FeZn12 (Im-3)

This crystal was modelled from CrAl12 (Im-3; itself a constructed crystal) by replacing Al by Zn, then replacing Cr by Fe.

Method
The geometry is from r2SCAN (our DFT code, 500 eV cutoff) under symmetry constraints. Single-point runs followed with the hybrid HSE06 (our DFT code). Values from PBEsol (our DFT code) follow a separate relaxation.

Computing times, on virtual CPUs of a shared AMD EPYC server
Method | k-points | One run
r2SCAN (our DFT code) | 6×6×6 | 76 s on 1 CPU
r2SCAN (VASP) | 6×6×6 | not given
PBEsol (our DFT code) | 6×6×6 | 54 s on 1 CPU
mBEEF (VASP) | 6×6×6 | not given
r2SCAN+rVV10 (our DFT code) | 6×6×6 | 49 s on 1 CPU
HSE06 (our DFT code) | 6×6×6 | 73 s on 16 CPUs
HSE12s (our DFT code) | 6×6×6 | 1.7 min on 16 CPUs
PBEsol+DMFT (w2dynamics) | 8×8×8 | not given
One run is the wall time to compute the 13-atom cell from scratch, at fixed geometry with those k-points, plus any analysis of its bands, orbitals and charges, which differs between methods. DMFT's k-points and times are for primitive cells, which can have fewer atoms, and one run covers its bands and all the iterations of its loop.

r2SCAN tends to overstate a metal's moments. HSE06 tends to make a metal's bands too wide and its moments too large, so a GGA is often nearer to measurement. The density of states is a broadened average over interpolated bands, and can be 20% or more from the value at the Fermi level itself. Bulk FeZn12 was computed with parallel spins. At its relaxed geometry under PBEsol, the lower of two antiparallel starts ends about 20 meV per magnetic atom higher, and no other order was tried. That test may not hold for r2SCAN, which finds much larger moments.

Properties
Property | r2SCAN | HSE06 | PBEsol
Formation energy (eV/atom) | 0.078 | n/a | 0.054
Spin moment per atom (μB) | 0.19 | 0.22 | 0.13
Volume per atom (Å³) | 14.52 | n/a | 14.13
Density of states within 0.4 eV of E_F (states/eV per atom) | 0.34 | 0.26 | 0.41

It has no band gap in r2SCAN, and the states at the Fermi level are mainly Zn p and Fe d. It has none in HSE06 or HSE12s either. Dynamical mean-field theory (PBEsol+DMFT in w2dynamics; U = 6.6 eV and J = 0.82 eV on Fe d) describes the paramagnet at 600 K. Such results depend on U and J. The paramagnet is a Fermi liquid. It has a mass enhancement of 1.5 and unscreened d moments of up to 0.9 μB.

Stability
At 0 K, the machine-learned potential PET-OMat-S finds no imaginary vibration at the zone centre. In r2SCAN it is unstable against its elements.

Structure
The crystal is cubic (Im-3). Its primitive cell in POSCAR format:
FeZn12
1.0
-3.6134 3.6134 3.6134
3.6134 -3.6134 3.6134
3.6134 3.6134 -3.6134
Zn Fe
12 1
Direct
0.1865 0.6925 0.879
0.8135 0.3075 0.121
0.8135 0.6925 0.506
0.1865 0.3075 0.494
0.3075 0.121 0.8135
0.6925 0.879 0.1865
0.3075 0.494 0.1865
0.6925 0.506 0.8135
0.494 0.1865 0.3075
0.506 0.8135 0.6925
0.121 0.8135 0.3075
0.879 0.1865 0.6925
0 0 0